Relaxed crystal structures

KSb2 (C2/m), relaxed in r2SCAN+rVV10:
{"group": "C2/m", "cell": {"a": 13.305, "b": 4.143, "c": 8.446, "beta": 104.19}, "sites": [["K", "4i", 0.1608, 0, 0.1945], ["Sb", "4i", 0.1012, 0, 0.6062], ["Sb", "4i", 0.4304, 0, 0.182]]}

BaPbSb (R-3m), relaxed in r2SCAN+rVV10:
{"group": "R-3m", "cell": {"a": 5.825, "c": 26.174}, "sites": [["Ba", "6c", 0, 0, 0.0932], ["Sb", "6c", 0, 0, 0.221], ["Pb", "6c", 0, 0, 0.3321]]}

Ba2Sb2HF (Pm), relaxed in r2SCAN+rVV10:
{"group": "Pm", "cell": {"a": 4.645, "b": 4.447, "c": 8.48, "beta": 87.42}, "sites": [["Ba", "1b", 0, 0.5, 0.175], ["Ba", "1a", 0.5281, 0, 0.8332], ["F", "1a", 0.0135, 0, 0.0039], ["H", "1b", 0.5135, 0.5, 0.0049], ["Sb", "1a", 0.0574, 0, 0.5138], ["Sb", "1b", 0.4691, 0.5, 0.4937]]}

Ba2Sb2HCl (Pm), relaxed in r2SCAN+rVV10:
{"group": "Pm", "cell": {"a": 4.367, "b": 4.335, "c": 9.481, "beta": 92.42}, "sites": [["Ba", "1b", 0, 0.5, 0.203], ["Ba", "1a", 0.5346, 0, 0.7965], ["Cl", "1a", 0.4908, 0, 0.1198], ["H", "1b", 0.9556, 0.5, -0.1037], ["Sb", "1a", 0.0032, 0, 0.5026], ["Sb", "1b", 0.5322, 0.5, 0.5]]}

Ba2AuSb2Cl (Pm), relaxed in r2SCAN+rVV10:
{"group": "Pm", "cell": {"a": 4.644, "b": 4.442, "c": 9.363, "beta": 91.78}, "sites": [["Ba", "1b", 0, 0.5, 0.212], ["Ba", "1a", 0.468, 0, 0.8065], ["Cl", "1a", 0.4899, 0, 0.137], ["Au", "1b", -0.0313, 0.5, 0.8471], ["Sb", "1a", 0.9438, 0, 0.5186], ["Sb", "1b", 0.5336, 0.5, 0.5063]]}

Hg2Sb2HBr (R3m), relaxed in r2SCAN+rVV10:
{"group": "R3m", "cell": {"a": 5.385, "c": 23.053}, "sites": [["Sb", "3a", 0, 0, 0], ["Hg", "3a", 0, 0, 0.1146], ["Br", "3a", 0, 0, 0.2259], ["H", "3a", 0, 0, 0.4773], ["Hg", "3a", 0, 0, 0.5503], ["Sb", "3a", 0, 0, 0.6683]]}
